Relaxed structures: V3Si on ZnSe(110)

The contact is strained to fit the semiconductor's face, in one or more orientations, and the learned potential PET-MAD chose the terminations. DFT then relaxed each cell, with the semiconductor's middle held.

A periodic cell with two interfaces (Se54Si18V71Zn45), relaxed in r2SCAN:
188
Lattice="8.0145 0 0 0 11.3342 0 -0.6067 1.1833 39.0635" pbc="T T T"
Zn 2.004 2.834 0
Zn 6.011 2.834 0
Se 0 4.25 0
Se 4.007 4.25 0
Zn 2.004 8.501 0
Zn 6.011 8.501 0
Se 0 9.917 0
Se 4.007 9.917 0
Se 2.004 1.417 2.004
Se 6.011 1.417 2.004
Zn 0 5.667 2.004
Zn 4.007 5.667 2.004
Se 2.004 7.084 2.004
Se 6.011 7.084 2.004
Zn 0 11.334 2.004
Zn 4.007 11.334 2.004
Zn 2.004 2.834 4.007
Zn 6.011 2.834 4.007
Se 0 4.25 4.007
Se 4.007 4.25 4.007
Zn 2.004 8.501 4.007
Zn 6.011 8.501 4.007
Se 0 9.917 4.007
Se 4.007 9.917 4.007
Se 2.004 1.417 6.011
Se 6.011 1.417 6.011
Zn 0 5.667 6.011
Zn 4.007 5.667 6.011
Se 2.004 7.084 6.011
Se 6.011 7.084 6.011
Zn 0 11.334 6.011
Zn 4.007 11.334 6.011
Zn 2.043 8.9 7.587
Se 0.031 4.111 7.876
Zn 5.838 2.869 7.99
Se -0.05 9.932 8.023
Se 4.097 9.963 8.031
Zn 2.224 2.84 8.083
Se 4.013 4.427 8.1
Zn 5.977 8.334 8.175
Zn 7.188 5.64 9.341
Zn -0.019 0.502 9.519
Zn 4.104 11.606 9.949
Se 6.041 1.696 10.097
Se 2.009 1.539 10.172
Se 6.23 7.367 10.341
Se 4.133 10.02 11.758
Se 3.164 4.849 12.222
Zn 1.946 10.781 12.408
Zn 5.004 4.872 13.587
Se 7.27 0.948 13.652
Se 0.445 4.75 13.724
Se 1.878 8.379 13.722
Se 6.017 8.478 13.74
Se 3.382 1.22 13.752
V 5.045 10.726 14.184
V 2.582 3.451 14.343
V 0.1 10.031 14.334
V 2.8 6.192 14.352
V 5.455 2.442 14.503
V -0.186 7 14.469
V 1.32 0.952 15.294
V -0.041 2.848 15.347
V 2.642 10.425 15.31
V 5.326 6.669 15.439
V 3.936 8.517 15.353
V 6.667 4.755 15.466
V 3.961 4.251 15.994
V 4.058 1.473 16.12
V 1.352 5.256 16.073
V 1.235 8.026 16.121
V 6.697 9.041 16.083
V 6.582 11.805 16.052
Si 1.998 2.867 16.897
Si 3.289 6.639 16.942
Si 0.631 10.43 16.905
Si 4.645 10.414 16.918
Si 5.994 2.855 16.994
Si 7.328 6.646 16.996
V -0.001 1.446 17.708
V 5.298 8.058 17.747
V 2.641 9.026 17.741
V 2.624 11.822 17.727
V -0.002 4.254 17.757
V 5.31 5.246 17.774
V 5.316 0.962 18.571
V 3.967 2.851 18.594
V 2.656 4.734 18.567
V 1.322 6.635 18.584
V -0.016 8.539 18.557
V 6.645 10.443 18.554
V 1.306 2.392 19.425
V 6.665 6.152 19.445
V 3.99 7.109 19.44
V 3.977 9.937 19.438
V 1.3 10.891 19.419
V 6.666 3.355 19.459
Si 3.297 0.968 20.244
Si 7.321 0.987 20.237
Si 5.988 8.533 20.241
Si 4.649 4.745 20.262
Si 0.667 4.756 20.267
Si 1.987 8.53 20.251
V 5.309 2.376 21.058
V 2.655 3.336 21.081
V 2.657 6.166 21.082
V -0.024 7.121 21.058
V -0.017 9.949 21.062
V 5.323 10.905 21.052
V 1.302 0.992 21.936
V -0.018 2.873 21.927
V 6.675 4.748 21.934
V 5.321 6.624 21.925
V 3.987 8.517 21.93
V 2.666 10.424 21.916
V 1.338 8.033 22.745
V 6.651 9.018 22.718
V 3.97 1.449 22.752
V 3.979 4.274 22.773
V 1.331 5.225 22.802
V 6.635 11.83 22.765
Si 5.962 2.84 23.512
Si 7.334 6.641 23.533
Si 0.66 10.435 23.52
Si 1.976 2.87 23.573
Si 3.348 6.659 23.601
Si 4.636 10.412 23.55
V 0.046 1.485 24.421
V 5.378 5.265 24.403
V 2.689 9.051 24.415
V 2.605 11.821 24.426
V -0.119 4.216 24.462
V 5.309 8.029 24.533
V 5.336 0.933 25.149
V 1.325 6.658 25.126
V -0.011 8.545 25.068
V 6.659 10.429 25.092
V 3.949 2.878 25.209
V 2.687 4.729 25.157
V 6.754 6.184 25.983
V 1.154 10.765 26.036
V 4.103 9.947 26.085
V 1.527 2.523 26.174
V 3.833 7.131 26.206
Se 0.635 4.806 26.75
Se 3.366 0.897 26.816
Se 7.353 0.908 26.76
Se 4.678 4.869 26.803
Se 1.892 8.551 26.797
Zn 6.225 8.566 26.893
Se 4.722 8.755 28.689
Zn 3.735 6.468 28.827
Se 1.485 2.668 29.098
Se 5.498 2.751 29.198
Zn 7.458 1.461 29.328
Zn 3.526 1.516 29.466
Se 3.417 5.474 31.001
Se 7.426 5.659 30.951
Zn 5.369 9.536 30.991
Se 7.337 11.03 30.989
Zn 1.283 4.162 31.064
Zn 5.559 4.156 31.146
Se 3.438 11.073 31.082
Zn 1.378 9.998 31.461
Zn 3.401 1.183 33.053
Zn 7.408 1.183 33.053
Se 1.397 2.6 33.053
Se 5.404 2.6 33.053
Zn 3.401 6.85 33.053
Zn 7.408 6.85 33.053
Se 1.397 8.267 33.053
Se 5.404 8.267 33.053
Zn 1.397 4.017 35.056
Zn 5.404 4.017 35.056
Se 3.401 5.434 35.056
Se 7.408 5.434 35.056
Zn 1.397 9.684 35.056
Zn 5.404 9.684 35.056
Se 3.401 11.101 35.056
Se 7.408 11.101 35.056
Zn 3.401 1.183 37.06
Zn 7.408 1.183 37.06
Se 1.397 2.6 37.06
Se 5.404 2.6 37.06
Zn 3.401 6.85 37.06
Zn 7.408 6.85 37.06
Se 1.397 8.267 37.06
Se 5.404 8.267 37.06

A periodic cell with two interfaces (Se42Si16V56Zn35), relaxed in r2SCAN:
149
Lattice="4.0073 5.6671 0 -8.0145 5.6671 0 2.0279 -0.9985 40.3019" pbc="T T T"
Zn -2.004 2.834 0
Zn 2.004 2.834 0
Se -4.007 4.25 0
Se 0 4.25 0
Zn -2.004 8.501 0
Se -4.007 9.918 0
Zn -4.007 5.667 2.004
Zn 0 5.667 2.004
Zn 4.007 5.667 2.004
Se -6.011 7.084 2.004
Se -2.004 7.084 2.004
Se 2.004 7.084 2.004
Zn -2.004 2.834 4.007
Zn 2.004 2.834 4.007
Se -4.007 4.25 4.007
Se 0 4.25 4.007
Zn -2.004 8.501 4.007
Se -4.007 9.918 4.007
Zn -4.007 5.667 6.011
Zn 0 5.667 6.011
Zn 4.007 5.667 6.011
Se -6.011 7.084 6.011
Se -2.004 7.084 6.011
Se 2.004 7.084 6.011
Zn 2.112 3.066 7.789
Zn -2.195 8.561 7.913
Zn -1.946 2.842 8.043
Se -4.073 4.151 7.995
Se 0.036 4.303 8.04
Se -4.005 10.101 8.085
Se -2.173 6.943 9.743
Zn 0.093 5.974 9.857
Se -1.825 1.556 10.144
Zn -4.105 5.374 10.055
Se -6.011 7.426 10.434
Se -3.085 9.735 11.335
V -3.878 7.527 11.641
Zn -0.108 0.705 11.799
Se 0.246 4.674 11.996
Se -4.014 3.379 12.064
V -5.535 5.582 12.451
V -1.727 2.492 12.653
V 1.712 2.851 12.657
Se -2.424 6.157 12.896
V 3.904 4.226 13.572
V -2.063 8.567 13.556
V 1.917 5.643 13.673
V -0.048 7.073 13.656
V 0.457 1.489 14.218
V -4.569 7.085 14.16
V -0.564 4.11 14.297
V -3.465 4.306 14.303
Si -6.02 5.035 15.032
Si -2.051 2.147 15.127
Si 1.94 3.502 15.106
Si -2.042 6.46 15.337
V 0.437 5.665 15.823
V 3.468 5.662 15.811
V -0.532 8.542 15.816
V -3.533 8.564 15.817
V 1.966 1.419 16.66
V -0.041 2.847 16.661
V -2.063 4.256 16.662
V -4.058 5.674 16.684
V 2.465 4.265 17.51
V 1.457 7.101 17.532
V -2.533 9.94 17.505
V -1.506 7.15 17.61
Si -0.034 0.734 18.246
Si -4.038 7.815 18.239
Si -4.035 3.571 18.271
Si -0.049 4.972 18.261
V -1.531 2.856 19.007
V 1.469 2.854 18.991
V -5.54 5.704 18.993
V -2.561 5.668 19.014
V 3.973 4.272 19.839
V 1.972 5.685 19.848
V -0.027 7.116 19.852
V -2.041 8.535 19.86
V 0.471 1.449 20.686
V -0.559 4.247 20.696
V -3.54 4.276 20.711
V -4.541 7.103 20.692
Si -2.033 2.15 21.436
Si 1.959 3.55 21.44
Si -6.037 4.992 21.424
Si -2.04 6.385 21.436
V 0.498 5.713 22.108
V -3.54 8.522 22.145
V 3.459 5.67 22.152
V -0.54 8.502 22.172
V 1.949 1.417 23.049
V -0.057 2.825 23.039
V -2.046 4.25 23.028
V -4.045 5.69 23.047
V 2.445 4.235 23.907
V -1.585 7.025 23.9
V 1.495 7.081 23.892
V -2.569 9.974 23.85
Si -0.019 4.963 24.394
Si -4.072 7.804 24.544
Si -0.06 0.727 24.571
Si -3.976 3.611 24.579
V -5.597 5.774 25.348
V -1.462 2.82 25.48
V 1.358 2.858 25.544
V -2.457 5.656 25.519
V -2.007 8.606 25.906
V 3.978 4.271 26.016
V -0.015 7.09 25.995
V 1.924 5.568 26.104
Se -0.384 4.573 26.858
Zn -4.38 7.285 27.01
Zn 0.208 1.099 27.118
Se -6.1 4.78 27.567
Se -1.993 7.014 27.682
Se 1.713 7.529 27.665
Se 2.441 3.648 27.848
Se 0.022 0.594 30.153
Se -4.01 6.165 30.237
Se 0.014 6.092 30.267
Zn 2.072 4.895 30.503
Zn -6.033 4.974 30.613
Zn -2.013 5.001 30.802
Zn 0.038 1.83 32.254
Se -2.002 3.192 32.344
Se 2.042 3.253 32.284
Zn -3.998 7.481 32.269
Zn 0.003 7.451 32.252
Se -1.993 8.904 32.282
Se 0.024 0.418 34.291
Zn -5.987 4.669 34.291
Zn -1.979 4.669 34.291
Zn 2.028 4.669 34.291
Se -3.983 6.085 34.291
Se 0.024 6.085 34.291
Zn 0.024 1.835 36.295
Se -1.979 3.252 36.295
Se 2.028 3.252 36.295
Zn -3.983 7.502 36.295
Zn 0.024 7.502 36.295
Se -1.979 8.919 36.295
Se 0.024 0.418 38.298
Zn -5.987 4.669 38.298
Zn -1.979 4.669 38.298
Zn 2.028 4.669 38.298
Se -3.983 6.085 38.298
Se 0.024 6.085 38.298
